Relaxed surfaces of InTe3Y4 (Pm-3m)

Miller indices refer to the conventional cell with roughly a = 6.2 Å. A slab's termination, or an adsorbate's site, needn't be the most stable one. Unless it was free, the lattice is the bulk crystal's, which may come from another functional.

A (100) slab (2 In, 6 Te and 8 Y atoms), relaxed in RPBE with the first 8 atoms held:
16
Lattice="6.2463 0 0 0 6.2463 0 0 0 24.6695" pbc="T T F"
Y 0 0 10.773
Te 3.123 0 10.773
Te 0 3.123 10.773
Y 3.123 3.123 10.773
In 0 0 13.896
Y 3.123 0 13.896
Y 0 3.123 13.896
Te 3.123 3.123 13.896
In 0 0 7.538
Te 3.123 3.123 7.507
Y 3.123 0 7.767
Y 0 3.123 7.767
Y 0 0 16.809
Y 3.123 3.123 16.823
Te 3.123 0 17.292
Te 0 3.123 17.292

A (100) slab (2 In, 6 Te and 8 Y atoms), relaxed in RPBE with the first 8 atoms held:
16
Lattice="6.2463 0 0 0 6.2463 0 0 0 24.6695" pbc="T T F"
In 0 0 6.288
Te 3.123 3.123 6.257
Y 3.123 0 6.517
Y 0 3.123 6.517
Y 0 0 9.523
Te 3.123 0 9.523
Te 0 3.123 9.523
Y 3.123 3.123 9.523
Te 3.123 3.123 12.542
In 0 0 12.555
Y 3.123 0 12.739
Y 0 3.123 12.739
Y 0 0 15.485
Y 3.123 3.123 15.487
Te 3.123 0 16.046
Te 0 3.123 16.046

A (100) slab with H added as an adsorbate (1 H, 2 In, 6 Te and 8 Y atoms), relaxed in RPBE with the first 8 atoms held:
17
Lattice="6.2463 0 0 0 6.2463 0 0 0 24.6695" pbc="T T F"
Te 3.123 0 6.127
Te 0 3.123 6.127
Y 0 0 6.611
Y 3.123 3.123 6.597
In 0 0 9.523
Y 3.123 0 9.523
Y 0 3.123 9.523
Te 3.123 3.123 9.523
Te 3.166 0.048 12.599
Te 6.198 3.081 12.599
Y 3.066 3.18 12.649
Y 0.051 6.195 12.63
Y 0.079 3.447 15.597
Y 2.799 6.168 15.597
In 5.934 0.313 15.848
Te 3.187 3.06 15.839
H 1.006 5.24 16.644

A (100) slab with H added as an adsorbate (1 H, 2 In, 6 Te and 8 Y atoms), relaxed in RPBE with the first 8 atoms held:
17
Lattice="6.2463 0 0 0 6.2463 0 0 0 24.6695" pbc="T T F"
Te 3.123 0 6.127
Te 0 3.123 6.127
Y 0 0 6.611
Y 3.123 3.123 6.597
In 0 0 9.523
Y 3.123 0 9.523
Y 0 3.123 9.523
Te 3.123 3.123 9.523
Te 3.078 0.004 12.608
Te 0.081 3.12 12.562
Y 3.216 3.128 12.637
Y 6.183 6.243 12.665
Y 0.162 3.15 15.536
Y 3.344 6.232 15.631
In 0.243 0.031 15.874
Te 3.285 3.11 15.868
H 4.993 6.136 17.042

A (100) slab with H added as an adsorbate (1 H, 2 In, 6 Te and 8 Y atoms), relaxed in RPBE with the first 8 atoms held:
17
Lattice="6.2463 0 0 0 6.2463 0 0 0 24.6695" pbc="T T F"
In 0 0 6.288
Te 3.123 3.123 6.257
Y 3.123 0 6.517
Y 0 3.123 6.517
Y 0 0 9.523
Te 3.123 0 9.523
Te 0 3.123 9.523
Y 3.123 3.123 9.523
In 0 0 12.563
Te 3.123 3.123 12.63
Y 3.123 0 12.699
Y 0 3.123 12.699
Y 0 0 15.506
Y 3.123 3.123 15.841
Te 3.123 0 15.953
Te 0 3.123 15.953
H 3.123 3.123 17.805

A (100) slab (2 In, 6 Te and 8 Y atoms), relaxed in RPBE with the first 8 atoms held:
16
Lattice="6.2463 0 0 0 6.2463 0 0 0 24.6695" pbc="T T F"
Te 3.123 0 6.127
Te 0 3.123 6.127
Y 0 0 6.611
Y 3.123 3.123 6.597
In 0 0 9.523
Y 3.123 0 9.523
Y 0 3.123 9.523
Te 3.123 3.123 9.523
Te 0.007 3.117 12.575
Te 3.129 6.239 12.575
Y 3.131 3.116 12.667
Y 0.007 6.24 12.675
Y 0.018 3.104 15.581
Y 3.143 6.228 15.581
In 0.015 6.232 15.846
Te 3.141 3.105 15.906
